Relaxed crystal structures

NbRu3H (Pm-3m), relaxed in r2SCAN:
{"group": "Pm-3m", "cell": {"a": 3.913}, "sites": [["Nb", "1a", 0, 0, 0], ["Ru", "3c", 0, 0.5, 0.5], ["H", "1b", 0.5, 0.5, 0.5]]}

MgPd3H (Pm-3m), relaxed in r2SCAN:
{"group": "Pm-3m", "cell": {"a": 3.99}, "sites": [["Mg", "1a", 0, 0, 0], ["Pd", "3c", 0, 0.5, 0.5], ["H", "1b", 0.5, 0.5, 0.5]]}

SrPdH3 (Pm-3m), relaxed in r2SCAN:
{"group": "Pm-3m", "cell": {"a": 3.824}, "sites": [["Sr", "1a", 0, 0, 0], ["H", "3c", 0, 0.5, 0.5], ["Pd", "1b", 0.5, 0.5, 0.5]]}

NaPdH3 (Pm-3m), relaxed in r2SCAN:
{"group": "Pm-3m", "cell": {"a": 3.577}, "sites": [["Na", "1a", 0, 0, 0], ["H", "3c", 0, 0.5, 0.5], ["Pd", "1b", 0.5, 0.5, 0.5]]}

SrRhH3 (Pm-3m), relaxed in r2SCAN:
{"group": "Pm-3m", "cell": {"a": 3.759}, "sites": [["Sr", "1a", 0, 0, 0], ["H", "3c", 0, 0.5, 0.5], ["Rh", "1b", 0.5, 0.5, 0.5]]}

LiNiH3 (Pm-3m), relaxed in r2SCAN:
{"group": "Pm-3m", "cell": {"a": 3.216}, "sites": [["Li", "1a", 0, 0, 0], ["H", "3c", 0, 0.5, 0.5], ["Ni", "1b", 0.5, 0.5, 0.5]]}

YbRhH3 (Pm-3m), relaxed in r2SCAN:
{"group": "Pm-3m", "cell": {"a": 3.631}, "sites": [["Yb", "1a", 0, 0, 0], ["H", "3c", 0, 0.5, 0.5], ["Rh", "1b", 0.5, 0.5, 0.5]]}

CaRhH3 (Cmcm), relaxed in r2SCAN:
{"group": "Cmcm", "cell": {"a": 3.723, "b": 11.331, "c": 4.881}, "sites": [["Ca", "4c", 0, 0.142, 0.25], ["Rh", "4c", 0, 0.4323, 0.25], ["H", "4c", 0, 0.9303, 0.25], ["H", "8f", 0, 0.3299, 0.4873]]}

CaRhH3 (P63/mmc), relaxed in r2SCAN:
{"group": "P6_3/mmc", "cell": {"a": 5.066, "c": 13.623}, "sites": [["Ca", "2b", 0, 0, 0.25], ["Ca", "4f", "1/3", "2/3", 0.0793], ["Rh", "2a", 0, 0, 0], ["Rh", "4f", "1/3", "2/3", 0.8489], ["H", "6h", 0.5219, 0.0438, 0.25], ["H", "12k", 0.8303, 0.6606, 0.0755]]}
